Relaxed surfaces of Al2SbP (P-4m2)

Miller indices refer to the conventional cell with roughly a = 4.1 Å, c = 5.8 Å. A slab's termination, or an adsorbate's site, needn't be the most stable one. Unless it was free, the lattice is the bulk crystal's, which may come from another functional.

A (100) slab (8 Al, 4 P and 4 Sb atoms), relaxed in r2SCAN with the first 8 atoms held:
16
Lattice="4.1126 0 0 0 5.8365 0 0 0 28.6741" pbc="T T F"
P 2.056 2.918 11.253
Al 0 4.217 11.253
Sb 0 0 13.309
Al 2.056 1.62 13.309
P 2.056 2.918 15.365
Al 0 4.217 15.365
Sb 0 0 17.421
Al 2.056 1.62 17.421
P 2.056 2.749 7.117
Al 0 3.827 7.53
Sb 0 0.016 9.151
Al 2.056 1.634 9.202
P 2.056 2.968 19.409
Al 0 4.289 19.61
Al 2.056 1.137 20.895
Sb 0 5.715 21.884

A (112) slab (14 Al, 7 P and 7 Sb atoms), relaxed in r2SCAN:
28
Lattice="5.8161 0 0 0 8.2397 0 0 0 26.8661" pbc="T T F"
Sb 0.141 4.219 6.85
P 0.017 8.115 7.269
Al 4.895 1.961 7.707
Al 4.568 6.229 7.81
Al 1.409 8.099 9.183
Sb 2.808 2.096 9.264
Al 1.287 4.262 9.28
P 2.808 6.146 9.38
P 5.733 4.122 11.319
Al 4.308 6.083 11.299
Sb 5.764 0.039 11.384
Al 4.252 2.194 11.48
Al 1.358 4.029 13.277
P 2.82 2.096 13.433
Sb 2.808 6.216 13.433
Al 1.358 0.164 13.59
Al 4.252 1.998 15.386
P 5.733 0.07 15.547
Sb 5.764 4.153 15.482
Al 4.308 6.348 15.567
P 2.808 6.286 17.486
Sb 2.808 2.096 17.602
Al 1.287 8.17 17.586
Al 1.409 4.333 17.683
Al 4.568 6.203 19.056
Al 4.895 2.231 19.16
P 0.017 4.316 19.598
Sb 0.141 8.213 20.016

A (113) slab (28 Al, 14 P and 14 Sb atoms), relaxed in r2SCAN:
56
Lattice="5.8161 0 0 0 20.9929 0 0 0 25.5991" pbc="T T F"
Sb 5.157 20.508 7.309
P 3.191 14.279 7.813
P 5.696 3.814 7.913
Al 4.408 1.898 8.265
Sb 5.75 8.319 8.397
Al 2.245 12.211 8.563
Al 2.287 16.247 8.589
Al 4.77 5.866 8.688
Sb 3.114 18.869 8.659
Al 4.037 10.289 9.248
Al 1.174 20.624 9.334
P 0.07 11.988 9.538
P 2.619 1.541 9.728
Al 4.625 14.005 9.687
Al 1.279 3.541 9.814
Sb 0.152 16.293 10.177
Sb 2.684 5.733 10.265
Al 1.134 7.872 10.775
Al 4.405 18.344 10.94
P 2.742 9.634 11.232
P 5.806 20.209 11.369
Al 4.256 1.118 11.543
Al 1.389 11.583 11.51
Sb 2.977 13.738 11.815
Sb 5.657 3.29 11.99
Al 1.519 15.844 12.41
Al 4.142 5.423 12.489
P 5.647 7.285 12.8
P 2.954 17.782 12.8
Al 4.142 9.147 13.11
Al 1.519 19.719 13.189
Sb 5.657 11.281 13.609
Sb 2.977 0.832 13.784
Al 1.389 2.988 14.089
Al 4.256 13.452 14.057
P 5.806 15.354 14.23
P 2.742 4.936 14.367
Al 4.405 17.219 14.659
Al 1.134 6.698 14.824
Sb 2.684 8.838 15.334
Sb 0.152 19.271 15.423
Al 1.279 11.029 15.785
Al 4.625 0.565 15.912
P 2.619 13.029 15.871
P 0.07 2.583 16.061
Al 1.174 14.94 16.265
Al 4.037 4.281 16.351
Al 4.77 8.704 16.911
Sb 3.114 16.694 16.94
Al 2.245 2.359 17.036
Al 2.287 19.316 17.01
Sb 5.75 6.252 17.202
Al 4.408 12.672 17.334
P 5.696 10.756 17.686
P 3.191 0.292 17.786
Sb 5.157 15.055 18.29

A (110) slab (10 Al, 5 P and 5 Sb atoms), relaxed in r2SCAN:
20
Lattice="5.8161 0 0 0 5.8365 0 0 0 28.8202" pbc="T T F"
Sb 2.662 0.221 8.272
P 0.102 2.806 8.778
Al 4.67 4.656 8.857
Al 4.21 1.641 10.009
Al 1.589 4.204 10.035
Sb 5.786 5.816 11.441
P 2.905 2.916 11.586
Al 1.393 1.649 12.942
Al 4.35 4.218 12.976
Sb 2.841 0 14.41
P 5.78 2.918 14.41
Al 4.35 1.618 15.845
Al 1.393 4.188 15.878
P 2.905 2.921 17.235
Sb 5.786 0.021 17.379
Al 1.589 1.632 18.785
Al 4.21 4.195 18.811
Al 4.67 1.181 19.963
P 0.102 3.03 20.042
Sb 2.662 5.616 20.548
